Relaxed structures from a DFT study of RuHF4 adsorbed on Al-terminated RuAl(100)

They can include metastable forms and reference structures, such as a clean host or a free molecule. Learned potentials proposed many of the starting structures, and made any amorphous part.

A slab (Al48F4HRu37), relaxed in rev-vdW-DF2 with the first 48 atoms held:
90
Lattice="10.7907 0 0 -4.1503 9.9606 0 0 0 25" pbc="T T F"
Al 0 0 6
Al 4.15 0.83 6
Al 8.3 1.66 6
Al 1.66 2.49 6
Al 5.81 3.32 6
Al -0.83 4.15 6
Al 3.32 4.98 6
Al 7.471 5.81 6
Al 0.83 6.64 6
Al 4.98 7.471 6
Al -1.66 8.3 6
Al 2.49 9.131 6
Ru 2.075 0.415 7.496
Ru 6.225 1.245 7.496
Ru -0.415 2.075 7.496
Ru 3.735 2.905 7.496
Ru 7.886 3.735 7.496
Ru 1.245 4.565 7.496
Ru 5.395 5.395 7.496
Ru -1.245 6.225 7.496
Ru 2.905 7.056 7.496
Ru 7.055 7.886 7.496
Ru 0.415 8.716 7.496
Ru 4.565 9.546 7.496
Al 0 0 8.993
Al 4.15 0.83 8.993
Al 8.3 1.66 8.993
Al 1.66 2.49 8.993
Al 5.81 3.32 8.993
Al -0.83 4.15 8.993
Al 3.32 4.98 8.993
Al 7.471 5.81 8.993
Al 0.83 6.64 8.993
Al 4.98 7.471 8.993
Al -1.66 8.3 8.993
Al 2.49 9.131 8.993
Ru 2.075 0.415 10.489
Ru 6.225 1.245 10.489
Ru -0.415 2.075 10.489
Ru 3.735 2.905 10.489
Ru 7.886 3.735 10.489
Ru 1.245 4.565 10.489
Ru 5.395 5.395 10.489
Ru -1.245 6.225 10.489
Ru 2.905 7.056 10.489
Ru 7.055 7.886 10.489
Ru 0.415 8.716 10.489
Ru 4.565 9.546 10.489
Al 0.001 0.014 11.993
Al 4.153 0.832 11.976
Al 8.313 1.666 11.993
Al 1.647 2.484 11.993
Al 5.807 3.318 11.976
Al -0.831 4.136 11.993
Al 3.314 4.974 11.97
Al 7.471 5.814 11.976
Al 0.826 6.633 11.97
Al 4.984 7.478 11.97
Al -1.661 8.297 11.976
Al 2.496 9.137 11.97
Ru 2.066 0.421 13.532
Ru 6.244 1.25 13.532
Ru -0.415 2.075 13.549
Ru 3.716 2.901 13.532
Ru 7.895 3.729 13.532
Ru 1.231 4.544 13.526
Ru 5.386 5.401 13.518
Ru -1.242 6.206 13.532
Ru 2.905 7.055 13.506
Ru 7.052 7.905 13.532
Ru 0.424 8.71 13.518
Ru 4.579 9.567 13.526
Al 4.151 0.828 14.785
Al 5.809 3.323 14.785
Al 3.299 4.977 14.786
Al 7.468 5.81 14.785
Al 0.835 6.62 14.786
Al 4.975 7.491 14.786
Al -1.658 8.301 14.785
Al 2.511 9.134 14.786
Al 0.001 0.01 14.973
Al 8.309 1.665 14.973
Al 1.651 2.485 14.973
Al -0.831 4.14 14.973
Ru -0.415 2.075 16.718
F 8.284 1.656 16.754
F 1.676 2.495 16.754
F -0.832 4.167 16.754
F 6.643 9.944 16.754
H -0.415 2.075 18.319

A slab (Al48F4HRu37), relaxed in rev-vdW-DF2 with the first 48 atoms held:
90
Lattice="10.7907 0 0 -4.1503 9.9606 0 0 0 25" pbc="T T F"
Al 0 0 6
Al 4.15 0.83 6
Al 8.3 1.66 6
Al 1.66 2.49 6
Al 5.81 3.32 6
Al -0.83 4.15 6
Al 3.32 4.98 6
Al 7.471 5.81 6
Al 0.83 6.64 6
Al 4.98 7.471 6
Al -1.66 8.3 6
Al 2.49 9.131 6
Ru 2.075 0.415 7.496
Ru 6.225 1.245 7.496
Ru -0.415 2.075 7.496
Ru 3.735 2.905 7.496
Ru 7.886 3.735 7.496
Ru 1.245 4.565 7.496
Ru 5.395 5.395 7.496
Ru -1.245 6.225 7.496
Ru 2.905 7.056 7.496
Ru 7.055 7.886 7.496
Ru 0.415 8.716 7.496
Ru 4.565 9.546 7.496
Al 0 0 8.993
Al 4.15 0.83 8.993
Al 8.3 1.66 8.993
Al 1.66 2.49 8.993
Al 5.81 3.32 8.993
Al -0.83 4.15 8.993
Al 3.32 4.98 8.993
Al 7.471 5.81 8.993
Al 0.83 6.64 8.993
Al 4.98 7.471 8.993
Al -1.66 8.3 8.993
Al 2.49 9.131 8.993
Ru 2.075 0.415 10.489
Ru 6.225 1.245 10.489
Ru -0.415 2.075 10.489
Ru 3.735 2.905 10.489
Ru 7.886 3.735 10.489
Ru 1.245 4.565 10.489
Ru 5.395 5.395 10.489
Ru -1.245 6.225 10.489
Ru 2.905 7.056 10.489
Ru 7.055 7.886 10.489
Ru 0.415 8.716 10.489
Ru 4.565 9.546 10.489
Al 4.155 0.834 11.971
Al 8.301 1.673 11.992
Al 1.663 2.49 11.975
Al 5.827 3.324 11.991
Al -0.847 4.141 11.991
Al 3.313 4.979 11.972
Al 7.47 5.793 11.993
Al 0.83 6.639 11.966
Al 4.984 7.482 11.977
Al -1.667 8.299 11.97
Al 2.493 9.137 11.972
Al 6.641 9.951 11.98
Ru 2.083 0.408 13.524
Ru 6.238 1.263 13.528
Ru -0.423 2.079 13.53
Ru 3.751 2.91 13.527
Ru 1.226 4.562 13.525
Ru 5.396 5.393 13.506
Ru -1.252 6.213 13.5
Ru 2.9 7.063 13.521
Ru 0.414 8.715 13.512
Ru 4.562 9.567 13.537
Ru 7.888 3.72 13.556
Ru 7.061 7.857 13.555
Al 0.001 0.004 14.79
Al 4.171 0.836 14.789
Al 1.659 2.49 14.785
Al 3.317 4.981 14.781
Al 0.812 6.637 14.784
Al 4.978 7.468 14.792
Al -1.652 8.276 14.796
Al 2.486 9.152 14.791
Al -0.831 4.16 14.949
Al 7.477 5.771 14.95
Al 8.301 1.675 14.984
Al 5.804 3.335 14.952
Ru 7.836 3.974 16.629
F 8.286 1.747 16.727
F 5.788 3.44 16.723
F -0.86 4.276 16.719
H 7.519 5.558 16.795
F 7.844 3.939 18.555
